Relaxed structures: Pm-3m Cu3Au(111) on P4/mmm CoPt(101)

1 cell of Cu3Au(111) on 2 of CoPt(101), with [1-10] along [1-1-1]; the film is strained by +1.4% and +0.2% in the plane and −0.5% along its normal. The learned potential PET-MAD placed the film on the substrate, for up to three pairs of terminations. DFT then relaxed up to 6 Å on each side of the interface, with the rest of the substrate held and the rest of the film rigid, and the same atoms of each slab alone.

The interface (6 Au, 12 Co, 18 Cu and 12 Pt atoms), relaxed in r2SCAN+rVV10:
48
Lattice="2.6719 4.573 0 -2.6719 4.573 0 0 0 38.4" pbc="T T F"
Co 0 1.34 7.378
Pt -1.336 3.627 7.378
Pt 1.336 3.627 7.378
Co 0 5.913 7.378
Co 0 2.901 9.546
Pt -1.336 5.188 9.546
Pt 1.336 5.188 9.546
Co 0 7.474 9.546
Co 0 4.463 11.715
Pt -1.336 6.749 11.715
Pt 1.336 6.749 11.715
Co 0 9.036 11.715
Co -0.002 1.441 13.875
Pt -1.335 3.729 13.877
Pt 1.337 3.729 13.882
Co 0.003 6.018 13.873
Pt -1.337 5.31 16.025
Pt 1.338 5.309 16.041
Co -0.004 3.009 16.051
Co 0.005 7.592 16.057
Co -0.015 4.565 18.142
Pt -1.334 2.317 18.238
Pt 1.334 2.294 18.201
Co -2.659 4.566 18.16
Cu -1.337 3.879 20.329
Cu -0.02 1.608 20.365
Au 1.333 3.919 20.398
Cu 0.018 6.182 20.361
Cu -0.006 3.138 22.489
Au -1.335 5.423 22.471
Cu 1.335 5.436 22.49
Cu 0.004 7.713 22.489
Cu 0.002 0.097 24.616
Au -1.337 2.381 24.616
Cu 1.335 2.378 24.611
Cu -0.003 4.669 24.615
Cu -0.004 1.62 26.74
Cu -1.338 3.901 26.739
Au 1.336 3.903 26.742
Cu 0.001 6.191 26.738
Cu -0.015 3.144 28.862
Au -1.335 5.437 28.85
Cu 1.337 5.455 28.86
Cu 0.013 7.716 28.863
Cu 1.337 2.457 30.929
Cu 0.057 4.657 30.929
Cu 2.613 4.657 30.931
Au -1.336 2.403 31.041

The strained slab of Pm-3m Cu3Au(111) alone (6 Au and 18 Cu atoms), relaxed in r2SCAN+rVV10:
24
Lattice="2.6719 4.573 0 -2.6719 4.573 0 0 0 24" pbc="T T F"
Cu -0.056 1.659 6.747
Cu -1.335 3.862 6.744
Au 1.336 3.913 6.659
Cu 0.056 6.232 6.747
Cu 0.006 3.171 8.818
Cu 1.336 5.446 8.814
Au -1.336 5.455 8.818
Cu -0.005 7.743 8.818
Cu -0.002 0.102 10.938
Au -1.336 2.388 10.936
Cu 1.336 2.39 10.943
Cu 0.001 4.675 10.938
Cu -0.004 1.638 13.06
Cu -1.337 3.919 13.059
Au 1.336 3.922 13.063
Cu 0.002 6.209 13.059
Cu -0.015 3.162 15.182
Au -1.335 5.455 15.171
Cu 1.337 5.473 15.181
Cu 0.013 7.735 15.183
Cu 1.337 2.475 17.25
Cu 0.057 4.676 17.25
Cu -0.059 0.102 17.251
Au -1.335 2.422 17.362
